Relaxed crystal structures

Ho4CdS2 (Cmcm), relaxed in r2SCAN:
{"group": "Cmcm", "cell": {"a": 3.924, "b": 12.849, "c": 13.486}, "sites": [["Ho", "4a", 0, 0, 0], ["Ho", "4c", 0, 0.4293, 0.25], ["Ho", "8f", 0, 0.2666, 0.6176], ["Cd", "4c", 0, 0.1097, 0.25], ["S", "8f", 0, 0.3652, 0.0577]]}

Y2CdS4 (Fd-3m), relaxed in r2SCANh:
{"group": "Fd-3m", "origin": 2, "cell": {"a": 11.243}, "sites": [["Y", "16c", 0, 0, 0], ["Cd", "8b", 0.375, 0.375, 0.375], ["S", "32e", 0.2431, 0.2431, 0.2431]]}
